Relaxed structures: I41/amd HfSiO4(110) on I4/mmm Ca4P2O(001)

3 cells of HfSiO4(110) on 4 of Ca4P2O(001), with [1-10] along [010]; the film is strained by +0.2% and −3.3% in the plane and +2.1% along its normal. The learned potential PET-MAD placed the film on the substrate, for up to three pairs of terminations. DFT then relaxed up to 6 Å on each side of the interface, with the rest of the substrate held and the rest of the film rigid, and the same atoms of each slab alone.

The interface (48 Ca, 24 Hf, 108 O, 24 P and 24 Si atoms), relaxed in r2SCAN+rVV10:
228
Lattice="-8.9659 0 0 -4.4829 -8.9659 0 0 0 53.76" pbc="T T F"
Ca -8.963 -8.961 6.544
Ca -4.481 -8.961 6.544
Ca -8.963 -4.478 6.544
Ca -4.481 -4.478 6.544
P -11.213 -6.727 6.993
P -6.73 -6.727 6.993
P -6.73 -2.244 6.993
P -2.247 -2.244 6.993
O -8.967 -4.484 9.014
O -4.484 -4.484 9.014
O -4.484 -0.002 9.014
O -0.001 -0.002 9.014
Ca -8.969 -6.725 9.057
Ca -4.486 -6.725 9.057
Ca -6.727 -4.484 9.054
Ca -2.244 -4.484 9.054
Ca -8.969 -2.242 9.057
Ca -4.486 -2.242 9.057
Ca -6.727 -0.001 9.054
Ca -2.244 -0.001 9.054
P -11.207 -6.724 11.114
P -6.724 -6.724 11.114
P -6.724 -2.241 11.114
P -2.241 -2.241 11.114
Ca -8.966 -4.483 11.673
Ca -4.483 -4.483 11.673
Ca -4.483 0 11.673
Ca 0 0 11.673
Ca -11.207 -6.724 13.977
Ca -6.724 -6.724 13.977
Ca -6.724 -2.241 13.977
Ca -2.241 -2.241 13.977
P -8.966 -4.483 14.536
P -4.483 -4.483 14.536
P -4.483 0 14.536
P 0 0 14.536
O -11.207 -6.724 16.577
Ca -8.966 -6.724 16.577
O -6.724 -6.724 16.577
Ca -4.483 -6.724 16.577
Ca -6.724 -4.483 16.577
Ca -2.241 -4.483 16.577
Ca -8.966 -2.241 16.577
O -6.724 -2.241 16.577
Ca -4.483 -2.241 16.577
O -2.241 -2.241 16.577
Ca -6.724 0 16.577
Ca -2.241 0 16.577
P -8.966 -4.483 18.618
P -4.483 -4.483 18.618
P -4.483 0 18.618
P 0 0 18.618
Ca -11.207 -6.724 19.177
Ca -6.724 -6.724 19.177
Ca -6.724 -2.241 19.177
Ca -2.241 -2.241 19.177
Ca -8.966 -4.483 21.481
Ca -4.483 -4.483 21.481
Ca -4.483 0 21.481
Ca 0 0 21.481
P -11.207 -6.724 22.04
P -6.724 -6.724 22.04
P -6.724 -2.241 22.04
P -2.241 -2.241 22.04
Ca -8.898 -6.73 23.915
Ca -9.033 -2.237 23.915
O -8.966 -4.483 24.045
Ca -6.689 -4.477 24.025
O -4.482 -4.483 23.963
Ca -2.276 -4.489 24.025
O -9.002 -8.949 24.053
O -8.929 -0.018 24.051
Ca -4.525 -6.738 24.19
Ca -4.441 -2.229 24.191
Ca -6.724 0 24.182
Ca -2.241 0 24.184
P -6.788 -6.63 25.929
P -2.178 -2.335 25.93
Ca -8.965 -4.484 26.388
P -11.238 -6.456 26.484
P -6.691 -2.515 26.484
Ca -4.481 -4.484 26.842
Ca -8.929 -8.208 26.978
Ca -8.997 -0.764 26.98
O -5.885 -4.847 28.671
O -3.073 -4.125 28.67
O -10.223 -7.918 28.849
O -7.495 -7.351 28.772
O -1.462 -1.622 28.773
O -7.703 -1.054 28.85
Si -6.718 -6.031 29.402
Si -2.24 -2.942 29.403
Hf -11.191 -5.989 29.464
Hf -6.734 -2.983 29.464
Si -6.721 -0.003 29.56
Hf -2.238 -0.004 29.803
O -7.668 -4.934 30.221
O -10.256 -4.04 30.221
O -12.071 -7.831 30.374
O -5.831 -7.023 30.401
O -3.127 -1.95 30.403
O -5.852 -1.142 30.372
O -9.819 -6.366 31.026
O -3.601 -5.549 31.006
O -5.358 -3.424 31.006
O -8.106 -2.608 31.026
O -8.15 -8.598 31.149
O -0.808 -0.374 31.148
Hf -8.962 -4.487 31.849
Si -9.011 -7.454 31.918
Hf -4.453 -7.438 31.92
Si -4.48 -4.487 31.854
Si -8.915 -1.52 31.918
Hf -4.505 -1.536 31.92
O -9.854 -8.529 32.774
O -8.129 -6.39 32.755
O -5.303 -5.559 32.756
O -3.657 -3.416 32.758
O -9.798 -2.585 32.754
O -8.073 -0.445 32.776
O -5.883 -7.884 33.414
O -12.045 -7.058 33.42
O -10.379 -4.904 33.385
O -7.547 -4.069 33.386
O -5.881 -1.915 33.419
O -3.076 -1.089 33.415
Si -11.203 -5.981 34.277
Hf -6.721 -5.982 34.273
Si -6.72 -2.992 34.277
Hf -2.238 -2.994 34.273
Hf -6.721 -0.005 34.273
Si -2.237 -0.004 34.277
O -7.572 -7.908 35.148
O -10.351 -7.044 35.145
O -3.089 -4.919 35.148
O -5.868 -4.055 35.145
O -7.572 -1.931 35.148
O -1.385 -1.067 35.145
O -12.594 -8.538 35.772
O -5.331 -6.414 35.769
O -8.111 -5.55 35.772
O -9.814 -3.425 35.769
O -3.628 -2.561 35.772
O -5.331 -0.436 35.769
Hf -8.961 -7.474 36.645
Si -4.481 -7.475 36.641
Si -8.963 -4.487 36.641
Hf -4.478 -4.486 36.645
Hf -8.961 -1.497 36.645
Si -4.481 -1.498 36.641
O -5.312 -8.543 37.521
O -3.649 -6.409 37.524
O -9.795 -5.555 37.521
O -8.132 -3.42 37.524
O -5.312 -2.566 37.521
O -3.649 -0.432 37.524
O -10.372 -7.903 38.13
O -7.554 -7.048 38.132
O -5.889 -4.914 38.13
O -3.071 -4.059 38.132
O -1.406 -1.926 38.13
O -7.554 -1.071 38.132
Hf -11.204 -5.982 39.008
Si -6.72 -5.981 39.012
Hf -6.721 -2.994 39.008
Si -2.237 -2.992 39.012
Si -6.72 -0.004 39.012
Hf -2.238 -0.005 39.008
O -12.054 -7.908 39.884
O -5.868 -7.044 39.881
O -7.572 -4.919 39.884
O -10.351 -4.055 39.881
O -3.089 -1.931 39.884
O -5.868 -1.067 39.881
O -8.111 -8.538 40.508
O -9.814 -6.414 40.505
O -3.628 -5.55 40.508
O -5.331 -3.425 40.505
O -8.111 -2.561 40.508
O -0.848 -0.436 40.505
Si -8.963 -7.475 41.377
Hf -4.478 -7.474 41.38
Hf -8.961 -4.486 41.38
Si -4.481 -4.487 41.377
Si -8.963 -1.498 41.377
Hf -4.478 -1.497 41.38
O -9.791 -8.554 42.253
O -8.137 -6.397 42.255
O -5.308 -5.565 42.253
O -3.654 -3.408 42.255
O -9.791 -2.577 42.253
O -8.137 -0.419 42.255
O -5.892 -7.892 42.871
O -12.033 -7.058 42.873
O -10.375 -4.904 42.871
O -7.55 -4.07 42.873
O -5.892 -1.915 42.871
O -3.067 -1.081 42.873
Si -11.203 -5.981 43.735
Si -6.721 -2.992 43.735
Si -2.238 -0.003 43.735
Hf -6.721 -5.982 43.766
Hf -2.238 -2.994 43.766
Hf -6.721 -0.005 43.766
O -7.588 -7.896 44.592
O -10.337 -7.054 44.592
O -3.104 -4.907 44.592
O -5.854 -4.066 44.592
O -7.588 -1.918 44.592
O -1.371 -1.077 44.592
O -12.511 -8.462 45.305
O -5.416 -6.489 45.305
O -8.028 -5.473 45.305
O -9.899 -3.501 45.305
O -3.545 -2.485 45.305
O -5.416 -0.512 45.305
Hf -8.962 -7.476 46.032
Hf -4.479 -4.487 46.032
Hf -8.962 -1.499 46.032
Si -4.48 -7.475 46.282
Si -8.963 -4.487 46.282
Si -4.48 -1.498 46.282
O -5.076 -8.782 47.077
O -3.884 -6.168 47.077
O -9.559 -5.793 47.077
O -8.367 -3.179 47.077
O -5.076 -2.805 47.077
O -3.884 -0.191 47.077

The strained slab of I41/amd HfSiO4(110) alone (24 Hf, 96 O and 24 Si atoms), relaxed in r2SCAN+rVV10:
144
Lattice="-8.9659 0 0 -4.4829 -8.9659 0 0 0 32" pbc="T T F"
O -10.585 -7.667 6.767
O -7.329 -7.287 6.764
O -6.103 -4.679 6.767
O -2.846 -4.299 6.764
O -1.62 -1.69 6.768
O -7.329 -1.31 6.764
Si -6.718 -5.983 7.552
Si -2.235 -2.995 7.552
Si -6.718 -0.005 7.552
Hf -11.201 -5.983 7.792
Hf -6.718 -2.994 7.792
Hf -2.235 -0.006 7.792
O -12.139 -7.98 8.52
O -5.785 -6.973 8.526
O -7.656 -4.991 8.52
O -10.268 -3.985 8.526
O -3.173 -2.003 8.52
O -5.785 -0.996 8.526
O -8.095 -8.554 9.237
O -9.827 -6.4 9.239
O -3.612 -5.566 9.237
O -5.344 -3.411 9.239
O -8.095 -2.577 9.237
O -0.861 -0.423 9.239
Si -8.96 -7.477 10.092
Hf -4.477 -7.477 10.068
Hf -8.96 -4.488 10.068
Si -4.477 -4.489 10.092
Si -8.96 -1.5 10.092
Hf -4.477 -1.5 10.068
O -9.793 -8.552 10.957
O -8.126 -6.402 10.956
O -5.31 -5.563 10.957
O -3.643 -3.414 10.956
O -9.793 -2.574 10.957
O -8.126 -0.425 10.956
O -5.89 -7.892 11.572
O -12.03 -7.061 11.573
O -10.373 -4.903 11.572
O -7.547 -4.072 11.573
O -5.89 -1.915 11.572
O -3.064 -1.084 11.573
Hf -6.718 -5.983 12.448
Hf -2.235 -2.995 12.448
Hf -6.718 -0.006 12.448
Si -11.201 -5.982 12.452
Si -6.718 -2.993 12.452
Si -2.235 -0.005 12.452
O -7.569 -7.909 13.324
O -10.348 -7.045 13.321
O -3.086 -4.92 13.324
O -5.865 -4.057 13.321
O -7.569 -1.932 13.324
O -1.382 -1.068 13.321
O -12.591 -8.54 13.947
O -5.328 -6.415 13.944
O -8.108 -5.551 13.947
O -9.811 -3.426 13.944
O -3.625 -2.562 13.947
O -5.328 -0.438 13.944
Hf -8.959 -7.475 14.82
Si -4.478 -7.476 14.817
Si -8.961 -4.488 14.817
Hf -4.476 -4.487 14.82
Hf -8.959 -1.498 14.82
Si -4.478 -1.499 14.817
O -5.309 -8.545 15.697
O -3.647 -6.41 15.7
O -9.792 -5.556 15.697
O -8.129 -3.422 15.7
O -5.309 -2.567 15.697
O -3.647 -0.433 15.7
O -10.369 -7.904 16.305
O -7.551 -7.049 16.308
O -5.886 -4.916 16.305
O -3.068 -4.061 16.308
O -1.403 -1.927 16.305
O -7.551 -1.072 16.308
Hf -11.201 -5.983 17.183
Si -6.718 -5.982 17.187
Hf -6.718 -2.995 17.183
Si -2.235 -2.993 17.187
Si -6.718 -0.005 17.187
Hf -2.235 -0.006 17.183
O -12.052 -7.909 18.059
O -5.865 -7.045 18.056
O -7.569 -4.92 18.059
O -10.348 -4.057 18.056
O -3.086 -1.932 18.059
O -5.865 -1.068 18.056
O -8.108 -8.54 18.683
O -9.811 -6.415 18.68
O -3.625 -5.551 18.683
O -5.328 -3.426 18.68
O -8.108 -2.562 18.683
O -0.845 -0.438 18.68
Si -8.961 -7.476 19.552
Hf -4.475 -7.475 19.555
Hf -8.959 -4.487 19.555
Si -4.478 -4.488 19.552
Si -8.961 -1.499 19.552
Hf -4.475 -1.498 19.555
O -9.788 -8.555 20.428
O -8.134 -6.398 20.43
O -5.306 -5.566 20.428
O -3.651 -3.409 20.43
O -9.789 -2.578 20.428
O -8.134 -0.421 20.43
O -5.889 -7.894 21.046
O -12.03 -7.06 21.048
O -10.372 -4.905 21.046
O -7.548 -4.071 21.048
O -5.889 -1.916 21.046
O -3.065 -1.082 21.048
Si -11.201 -5.982 21.91
Hf -6.718 -5.983 21.941
Si -6.718 -2.993 21.91
Hf -2.235 -2.995 21.941
Hf -6.718 -0.006 21.941
Si -2.235 -0.005 21.91
O -7.585 -7.897 22.767
O -10.334 -7.056 22.767
O -3.102 -4.908 22.767
O -5.851 -4.067 22.767
O -7.585 -1.92 22.767
O -1.368 -1.078 22.767
O -12.508 -8.463 23.48
O -5.413 -6.49 23.48
O -8.025 -5.475 23.48
O -9.896 -3.502 23.48
O -3.542 -2.486 23.48
O -5.413 -0.513 23.48
Hf -8.959 -7.477 24.207
Hf -4.476 -4.489 24.207
Hf -8.959 -1.5 24.207
Si -4.477 -7.476 24.457
Si -8.96 -4.488 24.457
Si -4.477 -1.499 24.457
O -5.073 -8.783 25.252
O -3.881 -6.169 25.252
O -9.556 -5.795 25.252
O -8.364 -3.181 25.252
O -5.073 -2.806 25.252
O -3.881 -0.192 25.252
